Relaxed structures: R-3 CaPtF6(11-20) on Fm-3m CsF(100)

2 cells of CaPtF6(11-20) on 5 of CsF(100), with [1-10-1] along [001]; the film is strained by +3.1% and −1.8% in the plane and −1.3% along its normal. The learned potential PET-MAD placed the film on the substrate, for up to three pairs of terminations. DFT then relaxed up to 6 Å on each side of the interface, with the rest of the substrate held and the rest of the film rigid, and the same atoms of each slab alone.

The interface (16 Ca, 35 Cs, 131 F and 16 Pt atoms), relaxed in r2SCAN+rVV10:
198
Lattice="4.2077 4.2077 0 -12.6233 8.4155 0 0 0 53.76" pbc="T T F"
Cs -0.002 0.001 6.643
Cs -4.21 4.209 6.643
Cs -0.002 4.209 6.643
Cs -8.418 8.417 6.643
Cs -4.21 8.417 6.643
F -2.109 2.104 6.755
F 2.099 2.104 6.755
F -6.317 6.312 6.755
F -2.109 6.312 6.755
F -6.317 10.52 6.755
F -0.001 0.008 9.588
F -4.209 4.216 9.588
F -0.001 4.216 9.588
F -8.417 8.424 9.588
F -4.209 8.424 9.588
Cs -2.097 2.112 9.658
Cs 2.111 2.112 9.658
Cs -6.305 6.32 9.658
Cs -2.097 6.32 9.658
Cs -6.305 10.527 9.658
Cs 0 0 12.646
F -2.104 2.104 12.646
F 2.104 2.104 12.646
Cs -4.208 4.208 12.646
Cs 0 4.208 12.646
F -6.312 6.312 12.646
F -2.104 6.312 12.646
Cs -8.415 8.415 12.646
Cs -4.208 8.415 12.646
F -6.312 10.519 12.646
F 0 0 15.621
Cs -2.104 2.104 15.621
Cs 2.104 2.104 15.621
F -4.208 4.208 15.621
F 0 4.208 15.621
Cs -6.312 6.312 15.621
Cs -2.104 6.312 15.621
F -8.415 8.415 15.621
F -4.208 8.415 15.621
Cs -6.312 10.519 15.621
Cs 0 0 18.597
F -2.104 2.104 18.597
F 2.104 2.104 18.597
Cs -4.208 4.208 18.597
Cs 0 4.208 18.597
F -6.312 6.312 18.597
F -2.104 6.312 18.597
Cs -8.415 8.415 18.597
Cs -4.208 8.415 18.597
F -6.312 10.519 18.597
F -0.046 0.032 21.573
Cs -2.068 2.092 21.551
Cs -2.076 6.306 21.613
F -8.377 8.388 21.622
F -4.152 8.395 21.641
Cs -10.473 10.46 21.579
Cs -6.281 10.502 21.57
F -4.127 4.15 21.727
Cs -6.296 6.33 21.658
F 0.036 4.201 21.82
F 1.993 2.151 24.383
F -6.196 10.391 24.375
F -1.939 6.224 24.465
F -6.216 6.319 24.609
Cs -4.134 8.423 24.645
Cs -8.281 12.421 24.594
Cs -4.245 4.303 24.769
Cs -8.416 8.44 24.831
Cs 0.11 4.202 24.872
F -1.575 1.799 26.19
F -10.608 8.193 26.859
F -8.492 10.642 27.192
F -2.17 4.238 27.381
F -3.793 6.814 27.598
F -4.945 4.227 27.859
F -5.984 9.851 27.943
Ca -1.357 2.073 28.247
Pt -7.141 11.409 28.307
Pt -3.414 5.143 28.565
F 0.119 0.329 28.66
F 1.074 5.187 29.059
Ca -5.154 8.088 29.071
F -7.293 7.323 29.243
F -1.875 6.073 29.327
F -9.964 8.011 29.442
F -3.236 3.549 29.661
F -4.673 5.907 29.831
F -7.854 10.395 29.838
F 1.851 2.86 29.966
F -0.683 3.361 30.042
F -7.076 4.721 30.053
F -5.11 9.813 30.537
Ca -1.11 7.598 30.736
Pt 0.841 4.297 30.769
Pt -7.613 6.409 30.935
Ca -9.617 9.618 30.88
F -5.923 7.298 31.423
F 2.396 5.239 31.479
F -0.171 5.751 31.566
F -3.043 6.723 31.845
F -8.306 7.991 31.776
F -11.542 8.786 31.807
F 0.567 3.313 32.417
F -2.512 4.028 32.43
F -5.027 4.772 32.547
F -6.699 10.34 32.476
F -7.826 5.462 32.599
F -9.246 11.086 32.597
Ca -1.293 2.349 33.321
Pt -3.397 5.505 33.321
Ca -5.5 8.661 33.321
Pt -7.605 11.817 33.321
F -1.74 6.228 34.055
F -10.156 8.331 34.055
F -0.082 0.678 34.202
F -4.289 6.99 34.202
F 1.1 5.616 34.288
F -7.315 7.72 34.288
F 1.701 2.968 34.94
F -3.687 4.342 34.855
F -6.715 5.072 34.94
F -7.895 10.654 34.855
F -0.847 3.734 35.089
F -5.055 10.045 35.089
Pt 0.811 4.453 35.823
Pt -7.605 6.557 35.823
Ca -1.293 7.609 35.823
Ca -9.708 9.713 35.823
F 2.467 5.176 36.557
F -5.948 7.279 36.557
F -0.082 5.938 36.704
F -8.497 8.042 36.704
F -3.107 6.668 36.79
F -11.523 8.772 36.79
F 0.52 3.29 37.357
F -2.507 4.02 37.442
F -7.895 5.394 37.357
F -6.715 10.331 37.442
F -5.055 4.786 37.591
F -9.262 11.097 37.591
Ca -1.293 2.349 38.325
Pt -3.397 5.505 38.325
Ca -5.5 8.661 38.325
Pt -7.605 11.817 38.325
F -1.74 6.228 39.059
F -10.156 8.331 39.059
F -0.082 0.678 39.206
F -4.289 6.99 39.206
F 1.1 5.616 39.292
F -7.315 7.72 39.292
F 1.701 2.968 39.944
F -3.687 4.342 39.859
F -6.715 5.072 39.944
F -7.895 10.654 39.859
F -0.847 3.734 40.093
F -5.055 10.045 40.093
Pt 0.811 4.453 40.826
Pt -7.605 6.557 40.826
Ca -1.293 7.609 40.827
Ca -9.708 9.713 40.827
F 2.467 5.176 41.561
F -5.948 7.279 41.561
F -0.101 5.925 41.707
F -8.516 8.028 41.707
F -3.059 6.607 41.851
F -11.474 8.711 41.851
F 0.523 3.259 42.331
F -7.893 5.363 42.331
F -2.421 4.022 42.531
F -6.628 10.334 42.531
F -4.93 4.704 42.599
F -9.138 11.016 42.599
Ca -1.286 2.292 43.371
Pt -3.343 5.484 43.395
Ca -5.494 8.604 43.371
Pt -7.551 11.795 43.395
F -1.745 6.261 44.184
F -10.16 8.365 44.184
F 0.001 0.676 44.258
F -4.207 6.988 44.258
F 0.994 5.775 44.368
F -7.421 7.879 44.368
F 2.054 3.148 44.7
F -6.361 5.252 44.7
F -0.645 3.602 45.038
F -3.65 4.39 44.995
F -4.853 9.914 45.038
F -7.858 10.701 44.995
Pt 1.008 4.4 45.751
Pt -7.407 6.504 45.751
Ca -1.307 7.666 45.82
Ca -9.722 9.77 45.82
F 2.598 5.187 46.446
F -5.818 7.291 46.446
F -0.11 5.745 46.689
F -8.526 7.849 46.689
F 1.247 2.902 47.005
F -7.169 5.006 47.005

The strained slab of R-3 CaPtF6(11-20) alone (16 Ca, 96 F and 16 Pt atoms), relaxed in r2SCAN+rVV10:
128
Lattice="4.2077 4.2077 0 -12.6233 8.4155 0 0 0 33.6" pbc="T T F"
F -11.361 8.099 6.683
F -2.3 4.05 7.542
F -3.865 6.749 7.553
F -9.066 10.656 7.876
F -6.383 9.953 7.957
F -5.089 4.222 8.141
Pt -7.451 11.539 8.394
Pt -3.494 5.167 8.633
F -0.099 0.525 8.823
Ca -1.471 2.244 8.761
Ca -5.237 8.261 8.893
F 0.891 5.291 9.094
F -10.039 8.224 9.079
F -7.352 7.495 9.202
F -1.892 6.09 9.261
F -3.288 3.643 9.841
F -4.672 6.143 9.812
F 1.607 2.949 10.011
F -7.116 4.87 9.975
F -7.778 10.729 10.165
F -0.858 3.566 10.399
F -5.156 9.964 10.382
Ca -9.655 9.715 10.644
Ca -1.246 7.687 10.675
Pt 0.769 4.465 10.86
Pt -7.675 6.542 10.867
F -1.785 1.207 11.291
F -5.999 7.417 11.412
F -0.131 5.982 11.662
F -8.412 8.111 11.693
F -3.064 6.791 11.817
F -11.52 8.887 11.8
F -2.488 4.115 12.441
F 0.591 3.527 12.535
F -5.027 4.842 12.496
F -7.883 5.548 12.507
F -6.664 10.428 12.492
F -9.248 11.155 12.534
Ca -1.306 2.424 13.299
Pt -3.41 5.58 13.298
Ca -5.513 8.735 13.299
Pt -7.618 11.892 13.298
F -1.753 6.302 14.033
F -10.169 8.406 14.033
F -0.095 0.753 14.179
F -4.302 7.064 14.179
F 1.087 5.691 14.266
F -7.328 7.795 14.266
F -3.7 4.417 14.832
F -7.908 10.729 14.832
F 1.688 3.043 14.917
F -6.728 5.146 14.917
F -0.86 3.808 15.067
F -5.068 10.12 15.067
Pt 0.798 4.528 15.8
Pt -7.618 6.632 15.8
Ca -1.306 7.683 15.8
Ca -9.721 9.787 15.8
F 2.455 5.25 16.534
F -5.961 7.354 16.534
F -0.095 6.013 16.681
F -8.51 8.116 16.681
F -3.12 6.743 16.767
F -11.536 8.847 16.767
F 0.507 3.365 17.334
F -7.908 5.469 17.334
F -2.52 4.095 17.419
F -6.728 10.406 17.419
F -5.068 4.86 17.568
F -9.275 11.172 17.568
Ca -1.306 2.424 18.302
Pt -3.41 5.58 18.302
Ca -5.513 8.735 18.302
Pt -7.618 11.892 18.302
F -1.753 6.302 19.036
F -10.169 8.406 19.036
F -0.095 0.753 19.183
F -4.302 7.064 19.183
F 1.087 5.691 19.269
F -7.328 7.795 19.269
F -3.7 4.417 19.836
F -7.908 10.729 19.836
F 1.688 3.043 19.921
F -6.728 5.146 19.921
F -0.86 3.808 20.07
F -5.068 10.12 20.07
Pt 0.798 4.528 20.804
Pt -7.618 6.632 20.804
Ca -1.306 7.683 20.804
Ca -9.721 9.787 20.804
F 2.455 5.25 21.538
F -5.961 7.354 21.538
F -0.114 5.999 21.684
F -8.529 8.103 21.684
F -3.072 6.682 21.828
F -11.488 8.786 21.828
F 0.51 3.333 22.308
F -7.906 5.437 22.308
F -2.434 4.097 22.508
F -6.641 10.408 22.508
F -4.943 4.779 22.576
F -9.151 11.09 22.576
Ca -1.299 2.367 23.348
Ca -5.507 8.678 23.348
Pt -3.356 5.558 23.372
Pt -7.564 11.87 23.372
F -0.013 0.751 24.235
F -1.758 6.336 24.162
F -4.22 7.063 24.235
F -10.173 8.44 24.162
F 0.981 5.85 24.345
F -7.434 7.954 24.345
F 2.041 3.222 24.677
F -6.374 5.326 24.677
F -0.659 3.677 25.015
F -3.663 4.465 24.972
F -4.866 9.989 25.015
F -7.871 10.776 24.972
Pt 0.995 4.475 25.728
Pt -7.42 6.579 25.728
Ca -1.32 7.741 25.797
Ca -9.735 9.845 25.797
F 2.585 5.262 26.423
F -5.831 7.365 26.423
F -0.123 5.82 26.667
F -8.539 7.923 26.667
F 1.234 2.977 26.983
F -7.182 5.08 26.983
